Relaxed structures from a DFT study of SiBr3N(CH3)2 adsorbed on Si-terminated tetragonal MoSi2(112)

They can include metastable forms and reference structures, such as a clean host or a free molecule. Learned potentials proposed many of the starting structures, and made any amorphous part.

A slab (Br3C2H6Mo24NSi61), relaxed in rev-vdW-DF2 with the first 48 atoms held:
97
Lattice="12.8556 0 0 -3.222 9.6417 0 0 0 27.5" pbc="T T F"
Si 3.178 3.18 6
Si 9.606 3.18 6
Si -0.039 6.394 6
Si 6.389 6.394 6
Si 3.172 9.608 6
Si 9.6 9.608 6
Si 5.609 2.397 6.673
Si 12.036 2.397 6.673
Si 2.392 5.611 6.673
Si 8.82 5.611 6.673
Si -0.825 8.825 6.673
Si 5.603 8.825 6.673
Mo 1.581 1.583 7.321
Mo 8.009 1.583 7.321
Mo 4.793 4.797 7.321
Mo 11.22 4.797 7.321
Mo 1.576 8.011 7.321
Mo 8.004 8.011 7.321
Si 3.982 0.769 7.968
Si 10.41 0.769 7.968
Si 0.765 3.983 7.968
Si 7.193 3.983 7.968
Si 3.977 7.197 7.968
Si 10.404 7.197 7.968
Si 3.196 3.199 8.641
Si 9.624 3.199 8.641
Si -0.02 6.413 8.641
Si 6.407 6.413 8.641
Si 3.191 9.627 8.641
Si 9.619 9.627 8.641
Mo 5.597 2.385 9.289
Mo 12.024 2.385 9.289
Mo 2.38 5.599 9.289
Mo 8.808 5.599 9.289
Mo -0.836 8.813 9.289
Mo 5.591 8.813 9.289
Si 1.57 1.571 9.937
Si 7.997 1.571 9.937
Si 4.781 4.785 9.937
Si 11.209 4.785 9.937
Si 1.564 7.999 9.937
Si 7.992 7.999 9.937
Si 4 0.787 10.609
Si 10.428 0.787 10.609
Si 0.784 4.001 10.609
Si 7.212 4.001 10.609
Si 3.995 7.215 10.609
Si 10.423 7.215 10.609
Mo 3.189 3.189 11.263
Mo 9.614 3.191 11.258
Mo -0.029 6.404 11.263
Mo 6.403 6.406 11.268
Mo 3.184 9.621 11.264
Mo 9.614 9.614 11.257
Si 2.386 5.616 11.839
Si 5.607 8.835 11.832
Si 5.61 2.401 11.861
Si 12.04 2.402 11.851
Si 8.822 5.612 11.858
Si -0.825 8.829 11.857
Si 1.588 1.571 12.735
Si 8.019 1.582 12.731
Si 4.801 4.786 12.73
Si 11.225 4.786 12.732
Si 1.58 8.001 12.737
Si 8.02 8.011 12.724
Mo 4.026 0.807 13.173
Mo 10.446 0.799 13.166
Mo 0.803 4.019 13.174
Mo 7.233 4.021 13.177
Mo -2.414 7.234 13.172
Mo 4.01 7.232 13.151
Si 9.647 3.161 13.847
Si 6.421 6.388 13.846
Si 3.222 9.596 13.846
Si 9.644 9.59 13.847
Si 3.217 3.159 13.859
Si -0.004 6.374 13.859
Si -0.658 2.326 14.33
Si 2.581 5.541 14.299
Si 8.995 5.54 14.348
Si -0.639 8.75 14.349
Si 5.761 2.346 14.358
Si 5.743 8.743 14.362
H 9.397 1.273 16.227
H 7.865 9.238 16.231
H 7.698 0.892 16.617
H 7.496 7.538 16.636
N 5.811 8.86 16.552
C 8.742 0.656 16.861
C 7.25 8.582 16.868
Br 5.21 5.666 17.081
Br 2.616 8.271 17.117
Si 4.727 7.774 17.506
H 8.943 0.868 17.923
H 7.458 8.796 17.927
Br 5.127 8.142 19.671

A slab (Br3C2H6Mo24NSi61), relaxed in rev-vdW-DF2 with the first 48 atoms held:
97
Lattice="12.8556 0 0 -3.222 9.6417 0 0 0 27.5" pbc="T T F"
Si 3.178 3.18 6
Si 9.606 3.18 6
Si -0.039 6.394 6
Si 6.389 6.394 6
Si 3.172 9.608 6
Si 9.6 9.608 6
Si 5.609 2.397 6.673
Si 12.036 2.397 6.673
Si 2.392 5.611 6.673
Si 8.82 5.611 6.673
Si -0.825 8.825 6.673
Si 5.603 8.825 6.673
Mo 1.581 1.583 7.321
Mo 8.009 1.583 7.321
Mo 4.793 4.797 7.321
Mo 11.22 4.797 7.321
Mo 1.576 8.011 7.321
Mo 8.004 8.011 7.321
Si 3.982 0.769 7.968
Si 10.41 0.769 7.968
Si 0.765 3.983 7.968
Si 7.193 3.983 7.968
Si 3.977 7.197 7.968
Si 10.404 7.197 7.968
Si 3.196 3.199 8.641
Si 9.624 3.199 8.641
Si -0.02 6.413 8.641
Si 6.407 6.413 8.641
Si 3.191 9.627 8.641
Si 9.619 9.627 8.641
Mo 5.597 2.385 9.289
Mo 12.024 2.385 9.289
Mo 2.38 5.599 9.289
Mo 8.808 5.599 9.289
Mo -0.836 8.813 9.289
Mo 5.591 8.813 9.289
Si 1.57 1.571 9.937
Si 7.997 1.571 9.937
Si 4.781 4.785 9.937
Si 11.209 4.785 9.937
Si 1.564 7.999 9.937
Si 7.992 7.999 9.937
Si 4 0.787 10.609
Si 10.428 0.787 10.609
Si 0.784 4.001 10.609
Si 7.212 4.001 10.609
Si 3.995 7.215 10.609
Si 10.423 7.215 10.609
Mo 3.191 3.194 11.271
Mo 9.617 3.189 11.26
Mo -0.027 6.407 11.259
Mo 6.401 6.401 11.256
Mo 3.181 9.618 11.259
Mo 9.611 9.618 11.261
Si 2.396 5.619 11.839
Si 5.609 2.399 11.851
Si 12.032 2.399 11.851
Si 8.821 5.615 11.855
Si -0.823 8.828 11.861
Si 5.606 8.83 11.852
Si 1.586 1.576 12.733
Si 8.014 1.572 12.732
Si 4.809 4.801 12.727
Si 11.221 4.786 12.739
Si 1.585 8.016 12.731
Si 8.009 8.001 12.734
Mo 4.02 0.808 13.171
Mo 10.449 0.805 13.176
Mo 0.797 4.016 13.159
Mo 7.234 4.021 13.164
Mo -2.409 7.236 13.171
Mo 4.012 7.228 13.168
Si 0.003 6.399 13.821
Si 6.426 6.381 13.848
Si 3.208 3.188 13.857
Si 9.638 3.167 13.855
Si 3.211 9.592 13.854
Si 9.633 9.6 13.853
Si 5.763 2.344 14.328
Si -0.659 2.353 14.333
Si 8.976 5.557 14.347
Si 5.749 8.764 14.333
Si 2.5 5.566 14.376
Si -0.718 8.82 14.363
H 1.73 7.751 16.229
H 0.07 6.108 16.443
H 0.476 4.377 16.575
N 2.142 5.715 16.63
H 3.424 7.424 16.683
C 0.721 5.379 16.948
C 2.379 7.167 16.9
Br 5.331 5.099 17
Br 2.726 2.554 17.252
Si 3.256 4.672 17.578
H 2.138 7.407 17.947
H 0.544 5.44 18.034
Br 2.99 5.142 19.742

A slab (Br3C2H6Mo24NSi61), relaxed in rev-vdW-DF2 with the first 48 atoms held:
97
Lattice="12.8556 0 0 -3.222 9.6417 0 0 0 27.5" pbc="T T F"
Si 3.178 3.18 6
Si 9.606 3.18 6
Si -0.039 6.394 6
Si 6.389 6.394 6
Si 3.172 9.608 6
Si 9.6 9.608 6
Si 5.609 2.397 6.673
Si 12.036 2.397 6.673
Si 2.392 5.611 6.673
Si 8.82 5.611 6.673
Si -0.825 8.825 6.673
Si 5.603 8.825 6.673
Mo 1.581 1.583 7.321
Mo 8.009 1.583 7.321
Mo 4.793 4.797 7.321
Mo 11.22 4.797 7.321
Mo 1.576 8.011 7.321
Mo 8.004 8.011 7.321
Si 3.982 0.769 7.968
Si 10.41 0.769 7.968
Si 0.765 3.983 7.968
Si 7.193 3.983 7.968
Si 3.977 7.197 7.968
Si 10.404 7.197 7.968
Si 3.196 3.199 8.641
Si 9.624 3.199 8.641
Si -0.02 6.413 8.641
Si 6.407 6.413 8.641
Si 3.191 9.627 8.641
Si 9.619 9.627 8.641
Mo 5.597 2.385 9.289
Mo 12.024 2.385 9.289
Mo 2.38 5.599 9.289
Mo 8.808 5.599 9.289
Mo -0.836 8.813 9.289
Mo 5.591 8.813 9.289
Si 1.57 1.571 9.937
Si 7.997 1.571 9.937
Si 4.781 4.785 9.937
Si 11.209 4.785 9.937
Si 1.564 7.999 9.937
Si 7.992 7.999 9.937
Si 4 0.787 10.609
Si 10.428 0.787 10.609
Si 0.784 4.001 10.609
Si 7.212 4.001 10.609
Si 3.995 7.215 10.609
Si 10.423 7.215 10.609
Mo 3.191 3.193 11.262
Mo 9.616 3.189 11.262
Mo -0.026 6.405 11.266
Mo 6.402 6.401 11.258
Mo 3.181 9.618 11.256
Mo 9.611 9.618 11.262
Si 2.396 5.619 11.838
Si 5.612 2.4 11.859
Si 12.031 2.401 11.851
Si 8.819 5.615 11.858
Si -0.825 8.829 11.852
Si 5.608 8.829 11.851
Si 1.584 1.571 12.729
Si 8.014 1.572 12.73
Si 4.812 4.8 12.724
Si 11.225 4.787 12.737
Si 1.589 8.011 12.73
Si 8.009 7.998 12.738
Mo 4.023 0.809 13.169
Mo 10.447 0.805 13.176
Mo 0.8 4.016 13.16
Mo 7.231 4.019 13.172
Mo -2.407 7.235 13.168
Mo 4.013 7.228 13.168
Si 3.214 3.174 13.82
Si 3.214 9.585 13.845
Si 9.642 3.161 13.857
Si 0.013 6.381 13.853
Si 6.431 6.379 13.853
Si 9.635 9.589 13.858
Si -0.637 2.332 14.33
Si 9.006 5.54 14.35
Si -0.669 8.775 14.332
Si 5.753 8.76 14.333
Si 5.792 2.314 14.352
Si 2.54 5.532 14.373
H 4.681 4.812 16.241
H 3.031 3.156 16.445
H 1.301 3.567 16.588
N 2.643 5.227 16.634
H 4.35 6.512 16.676
C 4.095 5.469 16.904
C 2.306 3.808 16.955
Br 2.027 8.423 17.019
Br -0.523 5.827 17.255
Si 1.598 6.341 17.579
H 2.373 3.629 18.041
H 4.335 5.24 17.954
Br 2.067 6.07 19.743
